Relaxed structures: P4/nmm BaZrN2(001) on P4/nmm BaHfN2(001)

1 cell of BaZrN2(001) on 1 of BaHfN2(001), with [010] along [100]; the film is strained by −1.0% and −1.0% in the plane and +1.2% along its normal. The learned potential PET-MAD placed the film on the substrate, for up to three pairs of terminations. DFT then relaxed up to 6 Å on each side of the interface, with the rest of the substrate held and the rest of the film rigid, and the same atoms of each slab alone.

The interface (12 Ba, 6 Hf, 24 N and 6 Zr atoms), relaxed in r2SCAN+rVV10:
48
Lattice="4.1228 0 0 0 4.1228 0 0 0 61.44" pbc="T T F"
Ba 0.004 2.057 6.648
N 2.055 4.116 6.997
Hf 2.061 4.12 8.96
N 2.062 2.059 9.683
N 0 4.122 9.681
Hf 0.001 2.061 10.393
N 0 2.061 12.371
Ba 2.061 0 12.589
Ba 0 2.061 15.12
N 2.061 0 15.338
Hf 2.061 0 17.318
N 0 0 18.033
N 2.061 2.061 18.033
Hf 0 2.061 18.747
N 0 2.061 20.727
Ba 2.061 0 20.945
Ba 0 2.061 23.476
N 2.061 0 23.694
Hf 2.063 0.003 25.668
N 0.002 0.004 26.382
N 2.064 2.065 26.382
Hf 0.002 2.066 27.096
N 0.002 2.067 29.07
Ba 2.068 0.009 29.284
Ba 0.01 2.076 31.823
N 2.071 0.019 32.033
Zr 2.072 0.019 34.027
N 0.011 0.02 34.775
N 2.072 2.081 34.775
Zr 0.011 2.082 35.521
N 0.011 2.082 37.515
Ba 2.073 0.021 37.72
Ba 0.011 2.082 40.276
N 2.073 0.021 40.481
Zr 2.073 0.021 42.479
N 0.011 0.02 43.227
N 2.073 2.082 43.231
Zr 0.011 2.082 43.98
N 0.011 2.082 45.979
Ba 2.073 0.021 46.183
Ba 0.011 2.082 48.74
N 2.073 0.021 48.944
Zr 2.073 0.021 50.939
N 0.011 0.018 51.673
N 2.075 2.08 51.674
Zr 0.011 2.08 52.425
N 0.011 2.079 54.406
Ba 2.079 0.019 54.779

The strained slab of P4/nmm BaZrN2(001) alone (6 Ba, 12 N and 6 Zr atoms), relaxed in r2SCAN+rVV10:
24
Lattice="4.1228 0 0 0 4.1228 0 0 0 38.4" pbc="T T F"
Ba 0.031 2.091 7.737
N 2.078 0.036 8.018
Zr 2.083 0.035 9.999
N 0.021 0.035 10.749
N 2.082 2.096 10.749
Zr 0.021 2.096 11.493
N 0.019 2.097 13.488
Ba 2.081 0.036 13.693
Ba 0.02 2.097 16.249
N 2.081 0.036 16.453
Zr 2.081 0.036 18.452
N 0.02 0.035 19.2
N 2.081 2.097 19.204
Zr 0.02 2.097 19.953
N 0.019 2.097 21.951
Ba 2.081 0.036 22.156
Ba 0.02 2.097 24.712
N 2.081 0.036 24.917
Zr 2.082 0.036 26.911
N 0.019 0.033 27.646
N 2.083 2.095 27.647
Zr 0.019 2.095 28.397
N 0.02 2.094 30.378
Ba 2.088 0.034 30.752
